Relaxed crystal structures

CaMnSiO4 (Pnma), relaxed in HSE06:
{"group": "Pnma", "cell": {"a": 11.211, "b": 6.494, "c": 4.93}, "sites": [["Ca", "4c", 0.2221, 0.25, 0.4822], ["Mn", "4a", 0, 0, 0], ["Si", "4c", 0.4129, 0.25, 0.9158], ["O", "4c", 0.0463, 0.25, 0.7281], ["O", "4c", 0.4152, 0.25, 0.2444], ["O", "8d", 0.1529, 0.5489, 0.2815]]}

Ca8CoMn8Si7O32 (Cm), relaxed in HSE06:
{"group": "Cm", "cell": {"a": 9.923, "b": 12.927, "c": 12.124, "beta": 113.4}, "sites": [["Ca", "2a", 0, 0, 0], ["Ca", "2a", 0.0045, 0, 0.4901], ["Ca", "2a", 0.483, 0, 0.9936], ["Ca", "2a", 0.5079, 0, 0.489], ["Ca", "4b", 0.2069, 0.2509, 0.9381], ["Ca", "4b", 0.2338, 0.2497, 0.4363], ["Co", "2a", 0.1887, 0, 0.2998], ["Mn", "4b", 0.3565, 0.3774, 0.2162], ["Mn", "4b", 0.3594, 0.1249, 0.7143], ["Mn", "4b", 0.359, 0.3755, 0.7163], ["Mn", "4b", 0.3656, 0.1203, 0.2178], ["Si", "2a", 0.1096, 0, 0.8024], ["Si", "2a", 0.6103, 0, 0.8044], ["Si", "2a", 0.6955, 0, 0.3039], ["Si", "4b", 0.0197, 0.2539, 0.1306], ["Si", "4b", 0.1101, 0.2502, 0.6279], ["O", "2a", 0.0014, 0, 0.2937], ["O", "2a", 0.2434, 0, 0.1517], ["O", "2a", 0.2721, 0, 0.8005], ["O", "2a", 0.4742, 0, 0.669], ["O", "2a", 0.5333, 0, 0.3035], ["O", "2a", 0.6912, 0, 0.1667], ["O", "2a", 0.7742, 0, 0.8059], ["O", "2a", 0.9721, 0, 0.669], ["O", "4b", 0.0083, 0.259, 0.2638], ["O", "4b", 0.0726, 0.3992, 0.8697], ["O", "4b", 0.0749, 0.1011, 0.8687], ["O", "4b", 0.145, 0.1494, 0.5608], ["O", "4b", 0.148, 0.3519, 0.565], ["O", "4b", 0.1805, 0.2583, 0.1286], ["O", "4b", 0.2467, 0.2485, 0.763], ["O", "4b", 0.2926, 0.399, 0.3701], ["O", "4b", 0.3227, 0.1185, 0.3525], ["O", "4b", 0.4127, 0.1446, 0.0724], ["O", "4b", 0.4256, 0.3475, 0.0637], ["O", "4b", 0.4477, 0.2495, 0.6299]]}

Ca8Mn8VSi7O32 (Cm), relaxed in HSE06:
{"group": "Cm", "cell": {"a": 9.913, "b": 12.978, "c": 12.276, "beta": 113.77}, "sites": [["Ca", "2a", 0, 0, 0], ["Ca", "2a", 0.0126, 0, 0.4981], ["Ca", "2a", 0.4904, 0, 0.0013], ["Ca", "2a", 0.5098, 0, 0.4977], ["Ca", "4b", 0.2175, 0.2485, 0.9445], ["Ca", "4b", 0.2332, 0.2498, 0.4431], ["Mn", "4b", 0.3615, 0.1241, 0.7205], ["Mn", "4b", 0.363, 0.3753, 0.2207], ["Mn", "4b", 0.3648, 0.1257, 0.2227], ["Mn", "4b", 0.3681, 0.3732, 0.7193], ["V", "2a", 0.619, 0, 0.8094], ["Si", "2a", 0.1165, 0, 0.8077], ["Si", "2a", 0.1995, 0, 0.3077], ["Si", "2a", 0.6998, 0, 0.3087], ["Si", "4b", 0.0281, 0.2494, 0.1345], ["Si", "4b", 0.1122, 0.2514, 0.6336], ["O", "2a", 0.0347, 0, 0.3052], ["O", "2a", 0.2063, 0, 0.1751], ["O", "2a", 0.2791, 0, 0.8065], ["O", "2a", 0.4605, 0, 0.6656], ["O", "2a", 0.5351, 0, 0.3063], ["O", "2a", 0.7045, 0, 0.1752], ["O", "2a", 0.7921, 0, 0.8034], ["O", "2a", 0.9799, 0, 0.6742], ["O", "4b", 0.0228, 0.2487, 0.2677], ["O", "4b", 0.0721, 0.394, 0.8789], ["O", "4b", 0.0835, 0.1007, 0.8738], ["O", "4b", 0.1453, 0.1506, 0.5678], ["O", "4b", 0.1471, 0.3518, 0.5682], ["O", "4b", 0.1927, 0.2499, 0.1368], ["O", "4b", 0.2496, 0.2519, 0.767], ["O", "4b", 0.299, 0.1008, 0.3731], ["O", "4b", 0.2997, 0.3993, 0.3739], ["O", "4b", 0.4276, 0.1497, 0.0705], ["O", "4b", 0.4284, 0.3511, 0.0679], ["O", "4b", 0.4495, 0.2488, 0.6357]]}

Ca8CoMn8Si7O32 (Cm), relaxed in r2SCAN+U:
{"group": "Cm", "cell": {"a": 9.905, "b": 12.972, "c": 12.133, "beta": 113.52}, "sites": [["Ca", "2a", 0, 0, 0], ["Ca", "2a", 0.0089, 0, 0.4944], ["Ca", "2a", 0.4867, 0, 0.9963], ["Ca", "2a", 0.5158, 0, 0.4947], ["Ca", "4b", 0.2131, 0.2501, 0.9408], ["Ca", "4b", 0.2366, 0.2508, 0.4401], ["Co", "2a", 0.1945, 0, 0.3082], ["Mn", "4b", 0.3587, 0.3761, 0.2164], ["Mn", "4b", 0.3632, 0.1234, 0.2203], ["Mn", "4b", 0.3644, 0.1247, 0.7174], ["Mn", "4b", 0.3637, 0.375, 0.7197], ["Si", "2a", 0.1147, 0, 0.8048], ["Si", "2a", 0.6162, 0, 0.808], ["Si", "2a", 0.6983, 0, 0.3059], ["Si", "4b", 0.0256, 0.2518, 0.1327], ["Si", "4b", 0.113, 0.2496, 0.6307], ["O", "2a", 0.0083, 0, 0.2899], ["O", "2a", 0.2329, 0, 0.1567], ["O", "2a", 0.2772, 0, 0.802], ["O", "2a", 0.4794, 0, 0.6726], ["O", "2a", 0.536, 0, 0.3058], ["O", "2a", 0.6972, 0, 0.1692], ["O", "2a", 0.7796, 0, 0.8071], ["O", "2a", 0.9762, 0, 0.6709], ["O", "4b", 0.0176, 0.2534, 0.2668], ["O", "4b", 0.0797, 0.3992, 0.8736], ["O", "4b", 0.0805, 0.1009, 0.8712], ["O", "4b", 0.1466, 0.149, 0.5629], ["O", "4b", 0.1506, 0.351, 0.5672], ["O", "4b", 0.1894, 0.2541, 0.1336], ["O", "4b", 0.2507, 0.2481, 0.7656], ["O", "4b", 0.2984, 0.3995, 0.3718], ["O", "4b", 0.3213, 0.1124, 0.3665], ["O", "4b", 0.4216, 0.1477, 0.0701], ["O", "4b", 0.4293, 0.3493, 0.0655], ["O", "4b", 0.4506, 0.2499, 0.6335]]}

Ca8Mn8ZrSi7O32 (Cm), relaxed in HSE06:
{"group": "Cm", "cell": {"a": 9.998, "b": 12.954, "c": 12.306, "beta": 113.59}, "sites": [["Ca", "2a", 0, 0, 0], ["Ca", "2a", 0.0065, 0, 0.4971], ["Ca", "2a", 0.483, 0, 0.003], ["Ca", "2a", 0.4964, 0, 0.4911], ["Ca", "4b", 0.2122, 0.2478, 0.947], ["Ca", "4b", 0.2246, 0.2503, 0.443], ["Mn", "4b", 0.3465, 0.1264, 0.7201], ["Mn", "4b", 0.3559, 0.3755, 0.2205], ["Mn", "4b", 0.3574, 0.1264, 0.2226], ["Mn", "4b", 0.3676, 0.3733, 0.7207], ["Zr", "2a", 0.6118, 0, 0.8013], ["Si", "2a", 0.1141, 0, 0.8079], ["Si", "2a", 0.1912, 0, 0.3062], ["Si", "2a", 0.6933, 0, 0.3088], ["Si", "4b", 0.0215, 0.2491, 0.1356], ["Si", "4b", 0.103, 0.2544, 0.6335], ["O", "2a", 0.0281, 0, 0.3044], ["O", "2a", 0.2011, 0, 0.1751], ["O", "2a", 0.2756, 0, 0.8067], ["O", "2a", 0.4345, 0, 0.6531], ["O", "2a", 0.5295, 0, 0.3061], ["O", "2a", 0.6983, 0, 0.1756], ["O", "2a", 0.8097, 0, 0.807], ["O", "2a", 0.9812, 0, 0.6743], ["O", "4b", 0.0153, 0.2479, 0.2683], ["O", "4b", 0.0593, 0.3871, 0.8802], ["O", "4b", 0.084, 0.1011, 0.8744], ["O", "4b", 0.1361, 0.1538, 0.5674], ["O", "4b", 0.1382, 0.356, 0.57], ["O", "4b", 0.1851, 0.25, 0.138], ["O", "4b", 0.2388, 0.2556, 0.7664], ["O", "4b", 0.2895, 0.1013, 0.371], ["O", "4b", 0.2927, 0.3993, 0.3739], ["O", "4b", 0.4214, 0.1497, 0.0731], ["O", "4b", 0.4229, 0.3516, 0.0686], ["O", "4b", 0.4411, 0.2478, 0.6351]]}

Ca8Mn8HfSi7O32 (Cm), relaxed in HSE06:
{"group": "Cm", "cell": {"a": 9.991, "b": 12.96, "c": 12.304, "beta": 113.6}, "sites": [["Ca", "2a", 0, 0, 0], ["Ca", "2a", 0.007, 0, 0.4974], ["Ca", "2a", 0.4834, 0, 0.0035], ["Ca", "2a", 0.4978, 0, 0.4916], ["Ca", "4b", 0.2128, 0.2478, 0.9471], ["Ca", "4b", 0.2254, 0.2502, 0.4432], ["Mn", "4b", 0.3473, 0.1267, 0.7203], ["Mn", "4b", 0.3565, 0.3755, 0.2207], ["Mn", "4b", 0.3581, 0.1264, 0.2229], ["Mn", "4b", 0.3677, 0.3735, 0.7209], ["Hf", "2a", 0.6119, 0, 0.8024], ["Si", "2a", 0.1145, 0, 0.808], ["Si", "2a", 0.1919, 0, 0.3065], ["Si", "2a", 0.694, 0, 0.3091], ["Si", "4b", 0.0222, 0.2491, 0.1358], ["Si", "4b", 0.1036, 0.2543, 0.6336], ["O", "2a", 0.0287, 0, 0.3046], ["O", "2a", 0.2016, 0, 0.1753], ["O", "2a", 0.2761, 0, 0.8067], ["O", "2a", 0.437, 0, 0.6542], ["O", "2a", 0.5301, 0, 0.3063], ["O", "2a", 0.6989, 0, 0.1758], ["O", "2a", 0.8089, 0, 0.8071], ["O", "2a", 0.9814, 0, 0.6745], ["O", "4b", 0.016, 0.248, 0.2686], ["O", "4b", 0.0605, 0.3873, 0.8808], ["O", "4b", 0.0844, 0.101, 0.8746], ["O", "4b", 0.1368, 0.1535, 0.5677], ["O", "4b", 0.1389, 0.3556, 0.5699], ["O", "4b", 0.1858, 0.25, 0.1384], ["O", "4b", 0.2396, 0.2554, 0.7666], ["O", "4b", 0.2903, 0.1012, 0.3714], ["O", "4b", 0.2933, 0.3993, 0.3741], ["O", "4b", 0.4221, 0.1497, 0.0733], ["O", "4b", 0.4235, 0.3515, 0.0688], ["O", "4b", 0.4418, 0.2478, 0.6354]]}

Ca8Mn8TiSi7O32 (Cm), relaxed in HSE06:
{"group": "Cm", "cell": {"a": 9.925, "b": 12.98, "c": 12.278, "beta": 113.69}, "sites": [["Ca", "2a", 0, 0, 0], ["Ca", "2a", 0.0122, 0, 0.4985], ["Ca", "2a", 0.4909, 0, 0.0023], ["Ca", "2a", 0.5086, 0, 0.4959], ["Ca", "4b", 0.218, 0.2483, 0.9457], ["Ca", "4b", 0.2327, 0.25, 0.4438], ["Mn", "4b", 0.3583, 0.1256, 0.721], ["Mn", "4b", 0.3632, 0.3753, 0.2213], ["Mn", "4b", 0.3641, 0.1258, 0.2228], ["Mn", "4b", 0.3682, 0.3743, 0.7211], ["Ti", "2a", 0.6154, 0, 0.8066], ["Si", "2a", 0.1175, 0, 0.8084], ["Si", "2a", 0.1989, 0, 0.308], ["Si", "2a", 0.6998, 0, 0.3091], ["Si", "4b", 0.0283, 0.2495, 0.1355], ["Si", "4b", 0.1109, 0.2521, 0.6341], ["O", "2a", 0.0345, 0, 0.3058], ["O", "2a", 0.2063, 0, 0.1756], ["O", "2a", 0.28, 0, 0.8067], ["O", "2a", 0.4572, 0, 0.6635], ["O", "2a", 0.5351, 0, 0.3065], ["O", "2a", 0.7048, 0, 0.1757], ["O", "2a", 0.7973, 0, 0.8063], ["O", "2a", 0.9815, 0, 0.6749], ["O", "4b", 0.0226, 0.2488, 0.2685], ["O", "4b", 0.0721, 0.3926, 0.8792], ["O", "4b", 0.0854, 0.1007, 0.8746], ["O", "4b", 0.1443, 0.1513, 0.5683], ["O", "4b", 0.1461, 0.3526, 0.569], ["O", "4b", 0.1928, 0.25, 0.1378], ["O", "4b", 0.2483, 0.2525, 0.7673], ["O", "4b", 0.2983, 0.1008, 0.3733], ["O", "4b", 0.2994, 0.3994, 0.3744], ["O", "4b", 0.428, 0.1496, 0.0716], ["O", "4b", 0.4288, 0.3509, 0.0689], ["O", "4b", 0.4485, 0.2485, 0.6364]]}

Ca8Mn8GeSi7O32 (Cm), relaxed in HSE06:
{"group": "Cm", "cell": {"a": 9.903, "b": 12.994, "c": 12.266, "beta": 113.71}, "sites": [["Ca", "2a", 0, 0, 0], ["Ca", "2a", 0.0135, 0, 0.4982], ["Ca", "2a", 0.4934, 0, 0.0004], ["Ca", "2a", 0.5119, 0, 0.497], ["Ca", "4b", 0.2189, 0.2487, 0.9442], ["Ca", "4b", 0.2348, 0.2499, 0.4428], ["Mn", "4b", 0.3617, 0.1254, 0.7208], ["Mn", "4b", 0.3649, 0.3752, 0.2206], ["Mn", "4b", 0.366, 0.1255, 0.222], ["Mn", "4b", 0.3686, 0.3735, 0.7197], ["Ge", "2a", 0.6191, 0, 0.8081], ["Si", "2a", 0.1176, 0, 0.8078], ["Si", "2a", 0.2011, 0, 0.3078], ["Si", "2a", 0.7014, 0, 0.3082], ["Si", "4b", 0.0298, 0.2496, 0.1345], ["Si", "4b", 0.1131, 0.2513, 0.6332], ["O", "2a", 0.0362, 0, 0.3054], ["O", "2a", 0.2078, 0, 0.1751], ["O", "2a", 0.2802, 0, 0.8061], ["O", "2a", 0.4664, 0, 0.6675], ["O", "2a", 0.5364, 0, 0.3058], ["O", "2a", 0.7064, 0, 0.1748], ["O", "2a", 0.7929, 0, 0.8063], ["O", "2a", 0.9804, 0, 0.6744], ["O", "4b", 0.0242, 0.2492, 0.2676], ["O", "4b", 0.0759, 0.3936, 0.877], ["O", "4b", 0.0844, 0.1006, 0.8737], ["O", "4b", 0.1469, 0.1505, 0.5677], ["O", "4b", 0.1482, 0.3517, 0.568], ["O", "4b", 0.1947, 0.2498, 0.1369], ["O", "4b", 0.2507, 0.2516, 0.7666], ["O", "4b", 0.3007, 0.1006, 0.3733], ["O", "4b", 0.3011, 0.3995, 0.3737], ["O", "4b", 0.4298, 0.1496, 0.0699], ["O", "4b", 0.4302, 0.3508, 0.0682], ["O", "4b", 0.4502, 0.2493, 0.6351]]}

Ca8Mn8AlSi7O32 (P1), relaxed in HSE06:
{"group": "P1", "cell": {"a": 8.204, "b": 12.256, "c": 8.093, "alpha": 104.23, "beta": 74.59, "gamma": 75.41}, "sites": [["Ca", "1a", 0.495, 0.7779, 0.755], ["Ca", "1a", -0.0025, 0.2257, 0.748], ["Ca", "1a", 0.5193, 0.7245, 0.2254], ["Ca", "1a", 0.9688, 0.2808, 0.2804], ["Ca", "1a", 0.9928, 0.7772, 0.255], ["Ca", "1a", 0.4946, 0.2237, 0.2492], ["Ca", "1a", 0.0224, 0.7229, 0.7229], ["Ca", "1a", 0.4738, 0.2808, 0.7707], ["Mn", "1a", -0.004, 0.0018, 0.0008], ["Mn", "1a", -0.0019, 0.5039, 0.0019], ["Mn", "1a", 0.7444, 0.5082, 0.7527], ["Mn", "1a", 0.7454, 0.002, 0.7512], ["Mn", "1a", 0.4956, 0.0015, 0.5017], ["Mn", "1a", 0.4937, 0.5025, 0.5045], ["Mn", "1a", 0.2389, 0.5018, 0.2493], ["Mn", "1a", 0.2457, 0.0013, 0.2506], ["Al", "1a", 0.3702, 0.5838, 0.871], ["Si", "1a", 0.1206, 0.4142, 0.624], ["Si", "1a", 0.7088, 0.9144, 0.0394], ["Si", "1a", 0.7843, 0.0883, 0.4615], ["Si", "1a", 0.8669, 0.5898, 0.378], ["Si", "1a", 0.6175, 0.4193, 0.1369], ["Si", "1a", 0.2074, 0.9155, 0.5408], ["Si", "1a", 0.2819, 0.0906, 0.9628], ["O", "1a", 0.2799, 0.9563, 0.9658], ["O", "1a", 0.2097, 0.0494, 0.5358], ["O", "1a", 0.9844, 0.549, 0.7627], ["O", "1a", 0.5256, 0.4453, 0.6972], ["O", "1a", 0.7054, 0.5887, 0.5419], ["O", "1a", 0.7818, 0.4198, 0.9766], ["O", "1a", 0.5434, 0.9169, 0.2048], ["O", "1a", 0.9485, 0.087, 0.2963], ["O", "1a", 0.7084, 0.8499, 0.8366], ["O", "1a", 0.7837, 0.1549, 0.6642], ["O", "1a", 0.5142, 0.6534, 0.9394], ["O", "1a", 0.9837, 0.3496, 0.5628], ["O", "1a", 0.1893, 0.3479, 0.7581], ["O", "1a", 0.321, 0.6407, 0.6991], ["O", "1a", 0.5839, 0.1535, 0.4605], ["O", "1a", 0.9099, 0.8479, 0.0384], ["O", "1a", 0.7807, 0.9549, 0.4664], ["O", "1a", 0.7115, 0.0489, 0.037], ["O", "1a", 0.4765, 0.5513, 0.2889], ["O", "1a", 0.003, 0.4544, 0.242], ["O", "1a", 0.1981, 0.5815, 0.0454], ["O", "1a", 0.281, 0.4144, 0.4568], ["O", "1a", 0.0428, 0.9174, 0.7064], ["O", "1a", 0.4466, 0.0898, 0.7985], ["O", "1a", 0.2071, 0.8489, 0.3385], ["O", "1a", 0.2816, 0.156, 0.1659], ["O", "1a", 0.001, 0.6551, 0.4443], ["O", "1a", 0.4899, 0.3528, 0.0619], ["O", "1a", 0.6707, 0.3609, 0.2882], ["O", "1a", 0.7999, 0.6561, 0.2435], ["O", "1a", 0.0805, 0.1565, 0.9645], ["O", "1a", 0.4078, 0.8512, 0.5416]]}
